Relaxed surfaces of Ti3O (P312)

Miller indices refer to the conventional cell with roughly a = 5.1 Å, c = 14.2 Å. A slab's termination, or an adsorbate's site, needn't be the most stable one. Unless it was free, the lattice is the bulk crystal's, which may come from another functional.

A (11-23) slab with OH added as an adsorbate (HO25Ti72), relaxed in r2SCAN with the first 48 atoms held:
98
Lattice="8.8872 0 0 -4.4436 16.1697 0 0 0 21.8093" pbc="T T F"
O 4.431 1.213 6.107
O 7.426 1.221 6.115
O 0.021 6.598 6.099
O 5.902 6.59 6.098
O 1.463 12.01 6.117
O 4.459 11.995 6.109
Ti 1.48 5.103 6.202
Ti 4.425 5.103 6.198
Ti 7.416 5.174 6.212
Ti 0.008 10.507 6.198
Ti 5.908 10.489 6.193
Ti 2.957 10.584 6.231
Ti -1.471 15.881 6.196
Ti 4.473 15.901 6.202
Ti 1.481 15.963 6.213
Ti -0.08 2.712 6.495
Ti 3.046 2.693 6.489
Ti 1.387 8.103 6.496
Ti 4.533 8.091 6.496
Ti -3.042 13.478 6.485
Ti 0.082 13.504 6.491
Ti 5.921 2.675 6.585
Ti -1.484 8.046 6.56
Ti 2.968 13.468 6.586
Ti 4.41 0.949 8.34
Ti 7.433 0.929 8.33
Ti 0.026 6.343 8.338
Ti 5.895 6.314 8.321
Ti 1.468 11.742 8.338
Ti 4.465 11.734 8.338
Ti 1.481 0.973 8.388
Ti 2.957 6.364 8.375
Ti -1.479 11.733 8.37
O 0.011 2.454 8.539
O 2.943 2.459 8.543
O 4.431 7.845 8.538
O 1.497 7.851 8.536
O -2.943 13.235 8.536
O -0.019 13.234 8.532
Ti 1.481 3.957 8.682
Ti 4.392 3.958 8.705
Ti 7.448 3.96 8.703
Ti 0.032 9.349 8.714
Ti 2.962 9.345 8.681
Ti 5.895 9.345 8.709
Ti -1.485 14.74 8.673
Ti 1.435 14.746 8.711
Ti 4.494 14.745 8.709
Ti -0.053 2.141 10.6
Ti 3.004 2.14 10.603
Ti 5.924 2.145 10.624
Ti 1.435 7.528 10.597
Ti 4.494 7.526 10.611
Ti -2.994 12.932 10.601
Ti 0.031 12.927 10.596
Ti 2.961 12.932 10.618
Ti -1.481 7.533 10.651
O 4.457 3.648 10.769
O 7.384 3.644 10.766
O -0.029 9.036 10.762
O 5.946 9.049 10.771
O 1.496 14.423 10.771
O 4.43 14.428 10.768
Ti 5.926 5.133 10.945
Ti -1.48 10.543 10.945
Ti 2.957 15.909 10.936
Ti -0.029 5.15 10.962
Ti 2.989 5.169 10.974
Ti 1.455 10.533 10.974
Ti 4.465 10.55 10.96
Ti 0.024 15.929 10.97
Ti -2.995 15.96 10.992
Ti 1.476 3.419 12.706
Ti 2.955 8.805 12.688
Ti -1.482 14.219 12.748
Ti 4.357 3.369 12.809
Ti 7.494 3.39 12.815
Ti 0.137 8.782 12.79
Ti 5.833 8.8 12.795
Ti 1.391 14.168 12.811
Ti 4.532 14.179 12.81
Ti 2.97 0.923 13.098
Ti -0.022 0.989 13.112
Ti 5.919 0.991 13.109
Ti 1.485 6.314 13.094
Ti -1.426 6.35 13.144
Ti 2.966 11.691 13.068
Ti -2.962 11.761 13.113
Ti 0.012 11.761 13.114
O -0.004 4.887 13.182
O 2.972 4.876 13.176
Ti 4.421 6.324 13.155
O 1.48 10.271 13.2
O 4.459 10.27 13.176
O -2.985 15.676 13.215
O 0.019 15.668 13.211
O 5.947 7.211 14.211
H 6.002 7.419 15.151
